Relaxed structures from a DFT study of the Ir vacancy at the antiphase boundary on (110) in IrAl (Pm-3m)

They can include metastable forms and reference structures, such as a clean host or a free molecule. Learned potentials proposed many of the starting structures, and made any amorphous part.

A guest at one site (Al66Ir65), relaxed in r2SCAN:
131
Lattice="0 8.4674 0 -8.9811 0 0 -1.4968 0.7234 23.4705" pbc="T T T"
Ir -8.977 1.728 0.928
Ir -5.984 1.728 0.928
Ir -2.99 1.728 0.927
Al -7.481 3.845 0.936
Al -4.487 3.844 0.935
Al -1.493 3.844 0.935
Ir -8.978 5.962 0.929
Ir -5.984 5.962 0.93
Ir -2.99 5.962 0.928
Al -7.481 8.078 0.938
Al -4.487 8.079 0.937
Al -1.494 8.079 0.937
Ir -8.978 3.838 3.038
Ir -5.985 3.838 3.038
Ir -2.991 3.837 3.035
Ir -8.978 8.071 3.04
Ir -5.985 8.071 3.041
Ir -2.991 8.073 3.039
Al -7.481 1.719 3.062
Al -4.488 1.719 3.06
Al -1.493 1.719 3.06
Al -7.481 5.955 3.063
Al -4.486 5.955 3.063
Al -1.495 5.955 3.063
Ir -2.991 1.709 5.146
Ir -2.991 5.946 5.149
Ir -8.979 1.707 5.15
Ir -5.984 1.707 5.151
Al -7.482 3.825 5.182
Al -4.482 3.827 5.177
Al -1.5 3.828 5.177
Ir -8.979 5.945 5.152
Ir -5.984 5.945 5.152
Al -7.482 8.06 5.19
Al -4.488 8.058 5.191
Al -1.494 8.058 5.191
Ir -8.99 3.804 7.236
Ir -5.975 3.804 7.237
Ir -2.992 3.812 7.245
Al -7.481 1.688 7.334
Al -4.479 1.693 7.325
Al -1.502 1.693 7.325
Al -7.482 5.925 7.325
Al -4.496 5.927 7.341
Al -1.487 5.927 7.34
Ir -8.974 8.039 7.269
Ir -5.99 8.039 7.268
Ir -2.991 8.038 7.254
Ir -9.005 1.625 9.387
Ir -5.958 1.624 9.387
Ir -2.991 1.573 9.39
Al -7.482 3.678 9.354
Ir -8.942 5.778 9.404
Ir -6.024 5.778 9.405
Ir -2.991 5.82 9.374
Al -4.476 3.741 9.463
Al -1.507 3.741 9.464
Al -7.482 8.015 9.469
Al -4.496 7.963 9.462
Al -1.487 7.963 9.462
Al -2.988 0.432 11.659
Al -8.977 0.492 11.659
Al -5.981 0.491 11.659
Ir -4.456 2.605 11.724
Ir -1.522 2.605 11.727
Al -9.005 4.66 11.703
Al -5.954 4.661 11.703
Al -2.989 4.705 11.659
Ir -4.493 6.842 11.746
Ir -1.483 6.842 11.747
Ir -7.479 6.859 11.73
Al -8.916 2.505 13.665
Al -6.041 2.505 13.664
Al -2.99 2.488 13.806
Ir -7.479 4.606 13.814
Al -8.971 6.735 13.79
Al -5.988 6.735 13.79
Al -2.989 6.731 13.787
Ir -7.479 8.874 13.832
Ir -4.487 4.606 13.857
Ir -1.491 4.605 13.857
Ir -4.491 8.855 13.853
Ir -1.486 8.855 13.853
Ir -7.48 2.482 15.931
Ir -4.494 2.48 15.945
Ir -1.484 2.48 15.946
Al -8.971 4.594 15.912
Al -5.989 4.594 15.912
Al -2.989 4.594 15.921
Al -8.973 8.835 15.912
Al -5.986 8.835 15.912
Al -2.989 8.834 15.914
Ir -7.48 6.715 15.967
Ir -4.487 6.712 15.953
Ir -1.491 6.712 15.953
Al -8.973 2.47 18.03
Al -5.987 2.47 18.03
Al -2.99 2.47 18.024
Al -8.978 6.705 18.042
Al -5.982 6.705 18.042
Al -2.989 6.704 18.039
Ir -7.48 4.582 18.063
Ir -4.488 4.586 18.062
Ir -1.491 4.586 18.062
Ir -7.48 8.827 18.065
Ir -4.487 8.82 18.062
Ir -1.492 8.82 18.061
Ir -7.48 2.464 20.175
Ir -4.487 2.462 20.169
Ir -1.493 2.462 20.169
Al -8.977 4.579 20.163
Al -5.983 4.579 20.163
Al -2.99 4.579 20.161
Ir -7.48 6.697 20.172
Ir -4.487 6.696 20.173
Ir -1.493 6.696 20.174
Al -8.978 8.815 20.163
Al -5.983 8.815 20.163
Al -2.99 8.815 20.161
Al -8.978 2.457 22.284
Al -5.983 2.457 22.284
Al -2.99 2.457 22.282
Ir -7.481 4.575 22.286
Ir -4.487 4.574 22.285
Ir -1.493 4.574 22.285
Al -8.977 6.691 22.286
Al -5.984 6.691 22.286
Al -2.99 6.691 22.285
Ir -7.481 8.807 22.286
Ir -4.487 8.808 22.285
Ir -1.493 8.808 22.285

A guest at one site (Al66Ir65), relaxed in r2SCAN:
131
Lattice="0 8.4674 0 -8.9811 0 0 -1.4968 0.7234 23.4705" pbc="T T T"
Ir -8.978 1.733 0.925
Ir -5.984 1.735 0.928
Ir -2.99 1.733 0.926
Al -7.481 3.85 0.934
Al -4.487 3.85 0.934
Al -1.493 3.85 0.934
Ir -8.978 5.967 0.925
Ir -5.984 5.966 0.927
Ir -2.99 5.967 0.925
Al -7.481 8.084 0.933
Al -4.486 8.084 0.933
Al -1.493 8.083 0.932
Ir -8.978 3.844 3.034
Ir -5.984 3.845 3.036
Ir -2.99 3.844 3.035
Ir -8.978 8.078 3.034
Ir -5.984 8.079 3.035
Ir -2.99 8.078 3.035
Al -7.481 1.726 3.058
Al -4.487 1.726 3.058
Al -1.493 1.726 3.058
Al -7.481 5.961 3.058
Al -4.487 5.961 3.058
Al -1.493 5.961 3.057
Ir -8.978 1.716 5.144
Ir -5.984 1.716 5.145
Ir -2.99 1.716 5.146
Ir -8.979 5.951 5.143
Ir -5.983 5.952 5.144
Ir -2.99 5.951 5.144
Al -7.481 3.833 5.182
Al -4.485 3.832 5.181
Al -1.496 3.832 5.18
Al -7.481 8.066 5.184
Al -4.487 8.066 5.185
Al -1.494 8.066 5.185
Ir -8.981 3.813 7.241
Ir -5.981 3.813 7.241
Ir -2.99 3.813 7.248
Ir -8.979 8.047 7.249
Al -7.481 1.699 7.317
Al -4.489 1.7 7.326
Al -1.492 1.699 7.327
Al -7.482 5.936 7.317
Al -4.481 5.936 7.322
Al -1.501 5.936 7.322
Ir -5.984 8.048 7.25
Ir -2.991 8.047 7.252
Ir -8.967 1.586 9.374
Ir -5.993 1.583 9.373
Ir -2.992 1.582 9.373
Al -7.482 3.746 9.411
Ir -8.995 5.807 9.358
Ir -5.971 5.805 9.36
Ir -2.992 5.812 9.386
Al -4.486 3.727 9.464
Al -1.497 3.728 9.464
Al -7.482 7.961 9.455
Al -4.493 7.975 9.466
Al -1.488 7.977 9.466
Al -8.924 0.434 11.7
Al -6.034 0.433 11.699
Al -2.989 0.451 11.658
Ir -7.481 2.599 11.728
Al -9.009 4.679 11.671
Al -5.952 4.678 11.673
Al -2.989 4.672 11.674
Ir -7.481 6.786 11.725
Ir -4.5 2.585 11.757
Ir -1.478 2.586 11.757
Ir -4.506 6.845 11.751
Ir -1.473 6.847 11.753
Al -8.935 2.433 13.803
Al -6.026 2.432 13.803
Al -2.99 2.499 13.792
Al -2.99 6.705 13.792
Al -8.91 6.791 13.789
Al -6.051 6.792 13.788
Ir -7.48 4.597 13.857
Ir -4.5 4.61 13.861
Ir -1.479 4.61 13.861
Ir -4.492 8.839 13.857
Ir -1.487 8.84 13.858
Al -8.901 8.829 15.82
Al -6.06 8.829 15.819
Al -8.976 4.594 15.927
Al -5.985 4.594 15.927
Al -2.99 4.595 15.915
Ir -4.496 6.719 15.947
Ir -1.484 6.719 15.947
Al -2.99 8.827 15.919
Ir -7.48 2.482 15.964
Ir -4.492 2.467 15.952
Ir -1.486 2.468 15.953
Ir -7.48 6.701 15.957
Al -8.975 2.47 18.042
Al -5.985 2.47 18.042
Al -2.99 2.464 18.032
Al -8.976 6.703 18.04
Al -5.985 6.703 18.04
Al -2.99 6.708 18.027
Ir -7.48 8.819 18.048
Ir -7.481 4.589 18.098
Ir -4.485 4.585 18.061
Ir -1.495 4.586 18.061
Ir -4.496 8.818 18.05
Ir -1.484 8.818 18.05
Al -2.99 8.814 20.143
Ir -7.48 2.456 20.181
Ir -4.486 2.464 20.171
Ir -1.494 2.464 20.171
Al -8.978 4.582 20.166
Al -5.983 4.582 20.165
Al -2.99 4.582 20.159
Ir -7.48 6.708 20.182
Ir -4.486 6.697 20.171
Ir -1.494 6.697 20.171
Al -8.976 8.815 20.154
Al -5.985 8.815 20.154
Al -8.978 2.459 22.283
Al -5.983 2.459 22.283
Al -2.99 2.459 22.281
Ir -7.481 4.578 22.286
Ir -4.486 4.577 22.285
Ir -1.493 4.577 22.285
Al -8.978 6.696 22.283
Al -5.983 6.696 22.283
Al -2.99 6.695 22.28
Ir -7.48 8.812 22.29
Ir -4.486 8.811 22.281
Ir -1.494 8.811 22.28

A guest at one site (Al66Ir65), relaxed in r2SCAN:
131
Lattice="0 8.4674 0 -8.9811 0 0 -1.4968 0.7234 23.4705" pbc="T T T"
Ir -8.979 1.734 0.92
Ir -5.984 1.734 0.931
Ir -2.988 1.734 0.92
Al -7.481 3.848 0.931
Al -4.486 3.848 0.931
Al -1.493 3.849 0.928
Ir -8.978 5.968 0.924
Ir -5.984 5.968 0.927
Ir -2.99 5.968 0.924
Al -7.481 8.086 0.93
Al -4.486 8.086 0.93
Al -1.493 8.085 0.927
Ir -8.978 3.847 3.033
Ir -5.984 3.848 3.035
Ir -2.989 3.847 3.033
Ir -8.978 8.081 3.032
Ir -5.984 8.08 3.035
Ir -2.99 8.08 3.032
Al -7.481 1.729 3.054
Al -4.486 1.729 3.054
Al -1.493 1.729 3.052
Al -7.481 5.962 3.055
Al -4.487 5.962 3.055
Al -1.493 5.962 3.054
Ir -8.978 1.72 5.141
Ir -5.984 1.72 5.142
Ir -2.99 1.72 5.142
Ir -8.978 5.955 5.142
Ir -5.983 5.954 5.143
Ir -2.99 5.954 5.142
Al -7.48 3.835 5.182
Al -4.487 3.835 5.182
Al -1.493 3.835 5.182
Al -7.48 8.07 5.181
Al -4.486 8.07 5.18
Al -1.494 8.07 5.18
Ir -8.979 3.816 7.245
Ir -5.983 3.816 7.246
Ir -2.99 3.815 7.248
Ir -8.979 8.052 7.244
Ir -5.982 8.053 7.245
Ir -2.99 8.052 7.247
Al -7.481 1.706 7.32
Al -4.487 1.705 7.323
Al -1.494 1.706 7.323
Al -7.48 5.937 7.316
Al -4.482 5.938 7.317
Al -1.497 5.937 7.318
Ir -8.98 1.585 9.374
Ir -5.985 1.583 9.373
Ir -2.991 1.582 9.376
Ir -8.981 5.812 9.359
Ir -5.977 5.809 9.358
Ir -2.991 5.811 9.374
Al -7.481 7.972 9.434
Al -7.482 3.736 9.462
Al -4.486 3.731 9.468
Al -1.496 3.734 9.467
Al -4.486 7.97 9.457
Al -1.496 7.971 9.458
Al -8.978 0.445 11.666
Al -5.983 0.444 11.666
Al -2.99 0.453 11.678
Al -8.985 4.677 11.658
Al -5.975 4.676 11.658
Al -2.99 4.67 11.68
Ir -7.48 6.81 11.689
Ir -4.483 6.832 11.739
Ir -1.495 6.834 11.741
Ir -7.48 2.601 11.763
Ir -4.504 2.596 11.766
Ir -1.476 2.598 11.765
Al -2.99 2.486 13.801
Ir -7.481 4.631 13.838
Al -8.979 6.72 13.786
Al -5.982 6.719 13.786
Al -2.99 6.715 13.806
Ir -7.481 8.81 13.832
Al -8.919 2.476 13.877
Al -6.044 2.476 13.879
Ir -4.498 4.601 13.868
Ir -1.483 4.602 13.869
Ir -4.493 8.84 13.868
Ir -1.488 8.841 13.868
Al -8.909 4.509 15.927
Al -6.053 4.509 15.927
Al -2.99 4.605 15.926
Al -2.99 8.809 15.929
Al -8.898 8.917 15.921
Al -6.064 8.917 15.921
Ir -4.487 2.471 15.959
Ir -1.493 2.472 15.959
Ir -7.481 6.705 15.954
Ir -4.508 6.706 15.958
Ir -1.473 6.707 15.958
Al -8.896 2.466 17.931
Al -6.065 2.466 17.932
Al -2.99 2.465 18.038
Al -8.972 6.7 18.045
Al -5.989 6.7 18.045
Al -2.99 6.7 18.027
Ir -7.48 4.597 18.082
Ir -4.493 4.577 18.061
Ir -1.486 4.577 18.061
Ir -7.481 8.801 18.08
Ir -4.495 8.819 18.059
Ir -1.486 8.819 18.059
Al -2.99 4.574 20.146
Al -2.99 8.818 20.144
Ir -7.48 2.462 20.163
Ir -4.497 2.461 20.158
Ir -1.483 2.461 20.158
Al -8.975 4.58 20.161
Al -5.986 4.58 20.16
Ir -7.481 6.697 20.216
Ir -4.484 6.695 20.171
Ir -1.497 6.695 20.171
Al -8.975 8.812 20.16
Al -5.987 8.812 20.159
Al -8.976 2.46 22.271
Al -5.985 2.46 22.271
Al -2.99 2.46 22.258
Ir -7.48 4.567 22.296
Ir -4.485 4.576 22.282
Ir -1.494 4.576 22.282
Al -8.978 6.693 22.283
Al -5.983 6.693 22.283
Al -2.99 6.694 22.276
Ir -7.48 8.821 22.296
Ir -4.486 8.811 22.281
Ir -1.494 8.811 22.281

A guest at one site (Al66Ir65), relaxed in r2SCAN:
131
Lattice="0 8.4674 0 -8.9811 0 0 -1.4968 0.7234 23.4705" pbc="T T T"
Ir -8.966 1.735 0.905
Ir -5.983 1.736 0.915
Ir -3.001 1.735 0.905
Al -1.493 3.845 0.911
Al -7.477 3.852 0.926
Al -4.49 3.852 0.925
Ir -8.982 5.969 0.924
Ir -2.985 5.969 0.924
Al -7.477 8.084 0.925
Al -4.49 8.084 0.925
Al -1.493 8.091 0.91
Ir -5.983 5.968 0.969
Al -7.479 1.73 3.039
Al -4.489 1.73 3.038
Al -1.493 1.73 3.024
Ir -8.979 3.847 3.029
Ir -5.984 3.839 3.045
Ir -2.989 3.847 3.029
Al -1.493 5.964 3.044
Ir -8.979 8.082 3.029
Ir -5.984 8.092 3.044
Ir -2.988 8.083 3.029
Al -7.48 5.964 3.051
Al -4.487 5.964 3.051
Ir -8.98 1.722 5.135
Ir -5.984 1.722 5.146
Ir -2.989 1.722 5.135
Ir -8.978 5.956 5.14
Ir -5.984 5.956 5.144
Ir -2.99 5.956 5.14
Al -7.481 3.835 5.174
Al -4.487 3.835 5.174
Al -1.494 3.836 5.17
Al -7.481 8.073 5.173
Al -4.487 8.073 5.173
Al -1.494 8.073 5.17
Ir -8.979 3.82 7.242
Ir -5.984 3.821 7.246
Ir -2.99 3.819 7.242
Ir -8.979 8.053 7.242
Ir -5.984 8.052 7.245
Ir -2.99 8.053 7.242
Al -7.481 1.707 7.31
Al -4.486 1.707 7.31
Al -1.494 1.707 7.309
Al -7.481 5.94 7.314
Al -4.487 5.94 7.314
Al -1.494 5.94 7.313
Ir -8.978 1.585 9.363
Ir -5.982 1.584 9.364
Ir -2.99 1.585 9.366
Al -7.482 3.74 9.448
Ir -8.979 5.819 9.367
Ir -5.984 5.818 9.368
Ir -2.99 5.818 9.367
Al -7.482 7.975 9.449
Al -4.488 3.738 9.452
Al -1.495 3.739 9.452
Al -4.487 7.974 9.451
Al -1.495 7.975 9.45
Al -8.979 0.45 11.659
Al -5.98 0.449 11.66
Al -2.989 0.449 11.663
Ir -7.48 2.598 11.732
Ir -4.484 2.601 11.745
Ir -1.495 2.602 11.746
Al -8.978 4.68 11.661
Al -5.982 4.679 11.662
Al -2.989 4.681 11.663
Ir -7.481 6.837 11.735
Ir -4.486 6.836 11.741
Ir -1.494 6.837 11.74
Al -8.976 2.483 13.804
Al -5.985 2.483 13.804
Al -2.99 2.482 13.819
Ir -7.48 4.593 13.846
Al -8.977 6.715 13.794
Al -5.984 6.715 13.793
Al -2.99 6.717 13.8
Ir -7.48 8.846 13.847
Ir -4.484 4.602 13.864
Ir -1.495 4.602 13.864
Ir -4.485 8.838 13.864
Ir -1.494 8.839 13.864
Al -8.974 4.588 15.931
Al -5.987 4.588 15.931
Al -2.99 4.58 15.948
Ir -7.48 6.701 15.916
Al -8.974 8.82 15.933
Al -5.987 8.82 15.933
Al -2.99 8.827 15.947
Ir -7.48 2.468 15.97
Ir -4.499 2.468 15.982
Ir -1.481 2.468 15.982
Ir -4.482 6.702 15.961
Ir -1.498 6.702 15.961
Ir -7.481 4.598 18.045
Al -8.972 6.695 18.047
Al -5.989 6.695 18.047
Ir -7.481 8.787 18.045
Al -2.99 2.462 18.063
Ir -4.494 4.576 18.072
Ir -1.487 4.576 18.072
Al -2.99 6.694 18.066
Ir -4.493 8.811 18.072
Ir -1.488 8.811 18.072
Al -8.898 2.459 18.161
Al -6.064 2.459 18.161
Ir -4.485 2.458 20.176
Ir -1.496 2.459 20.176
Al -8.899 4.48 20.167
Al -6.062 4.48 20.167
Al -2.99 4.588 20.167
Ir -7.481 6.691 20.173
Ir -4.508 6.692 20.175
Ir -1.472 6.692 20.175
Al -2.99 8.798 20.167
Al -8.896 8.909 20.166
Al -6.065 8.909 20.166
Al -8.894 2.459 22.165
Al -6.067 2.459 22.166
Al -2.99 2.459 22.272
Ir -7.48 4.596 22.306
Ir -4.491 4.575 22.282
Ir -1.487 4.575 22.282
Al -8.971 6.693 22.283
Al -5.99 6.693 22.284
Al -2.99 6.693 22.265
Ir -7.48 8.789 22.306
Ir -4.492 8.81 22.281
Ir -1.487 8.81 22.281

A guest at one site (Al66Ir65), relaxed in r2SCAN:
131
Lattice="0 8.4674 0 -8.9811 0 0 -1.4968 0.7234 23.4705" pbc="T T T"
Al -7.399 8.085 0.816
Al -4.568 8.085 0.816
Ir -8.972 1.735 0.922
Ir -2.995 1.735 0.922
Ir -5.983 1.756 0.947
Al -7.475 3.851 0.933
Al -4.493 3.851 0.933
Al -1.493 3.851 0.914
Ir -5.983 5.947 0.947
Ir -8.971 5.969 0.921
Ir -2.996 5.969 0.921
Al -1.493 8.084 0.919
Al -7.477 1.731 3.046
Al -4.491 1.731 3.046
Al -1.493 1.724 3.032
Ir -8.982 3.849 3.032
Ir -2.985 3.849 3.033
Al -7.477 5.963 3.047
Al -4.491 5.963 3.047
Al -1.493 5.971 3.031
Ir -8.966 8.083 3.013
Ir -5.984 8.084 3.023
Ir -3.002 8.083 3.013
Ir -5.984 3.849 3.077
Ir -8.979 1.723 5.137
Ir -2.99 1.722 5.137
Ir -8.98 5.958 5.137
Ir -2.989 5.958 5.137
Al -1.494 8.073 5.147
Ir -5.984 1.714 5.153
Al -7.481 3.839 5.173
Al -4.488 3.839 5.173
Al -1.494 3.839 5.167
Ir -5.984 5.967 5.153
Al -7.479 8.072 5.162
Al -4.489 8.072 5.162
Ir -8.979 3.821 7.241
Ir -5.984 3.821 7.246
Ir -2.99 3.821 7.241
Ir -8.98 8.055 7.236
Ir -5.985 8.056 7.249
Ir -2.989 8.054 7.237
Al -7.481 1.706 7.31
Al -4.487 1.706 7.309
Al -1.494 1.707 7.306
Al -7.482 5.944 7.308
Al -4.487 5.944 7.308
Al -1.494 5.943 7.305
Ir -8.979 1.588 9.363
Ir -5.983 1.588 9.368
Ir -2.99 1.587 9.364
Al -7.483 3.742 9.445
Al -4.487 3.741 9.446
Al -1.495 3.742 9.445
Ir -8.979 5.821 9.363
Ir -5.985 5.82 9.365
Ir -2.991 5.821 9.363
Al -7.483 7.976 9.443
Al -4.487 7.975 9.445
Al -1.495 7.976 9.443
Al -8.977 0.449 11.657
Al -5.982 0.448 11.658
Al -2.989 0.449 11.658
Ir -7.48 2.604 11.737
Ir -4.485 2.603 11.739
Ir -1.493 2.604 11.738
Al -8.977 4.683 11.656
Al -5.982 4.682 11.657
Al -2.989 4.683 11.657
Ir -7.481 6.836 11.734
Ir -4.486 6.837 11.738
Ir -1.494 6.838 11.738
Al -8.977 2.48 13.794
Al -5.983 2.48 13.794
Al -2.989 2.481 13.796
Al -8.978 6.718 13.792
Al -5.983 6.718 13.792
Al -2.99 6.718 13.796
Ir -7.48 4.603 13.856
Ir -4.485 4.603 13.86
Ir -1.493 4.603 13.86
Ir -7.48 8.836 13.853
Ir -4.484 8.837 13.865
Ir -1.494 8.837 13.865
Ir -7.48 2.458 15.949
Al -8.977 4.585 15.929
Al -5.984 4.585 15.928
Al -2.99 4.586 15.935
Ir -7.48 6.71 15.948
Al -8.975 8.82 15.94
Al -5.985 8.82 15.94
Ir -4.485 2.466 15.965
Ir -1.494 2.466 15.965
Ir -4.485 6.702 15.965
Ir -1.493 6.702 15.965
Al -2.99 8.819 15.954
Ir -7.481 4.576 18.024
Al -8.973 2.461 18.055
Al -5.988 2.461 18.055
Al -2.99 2.453 18.071
Ir -4.482 4.575 18.069
Ir -1.498 4.575 18.069
Al -8.974 6.693 18.055
Al -5.987 6.693 18.055
Al -2.99 6.7 18.07
Ir -7.481 8.808 18.079
Ir -4.499 8.809 18.089
Ir -1.482 8.809 18.089
Ir -7.481 2.477 20.154
Ir -4.493 2.455 20.181
Ir -1.488 2.456 20.181
Al -8.972 4.574 20.169
Al -5.99 4.574 20.169
Al -2.99 4.573 20.187
Ir -7.481 6.668 20.155
Ir -4.493 6.69 20.18
Ir -1.489 6.69 20.18
Al -2.99 8.808 20.183
Al -8.896 8.807 20.285
Al -6.066 8.807 20.286
Al -8.897 2.359 22.286
Al -6.064 2.359 22.286
Al -2.99 2.468 22.286
Ir -7.481 4.574 22.286
Ir -4.508 4.574 22.286
Ir -1.472 4.574 22.286
Al -2.99 6.679 22.286
Al -8.897 6.789 22.286
Al -6.064 6.789 22.286
Ir -4.484 8.807 22.286
Ir -1.496 8.808 22.286
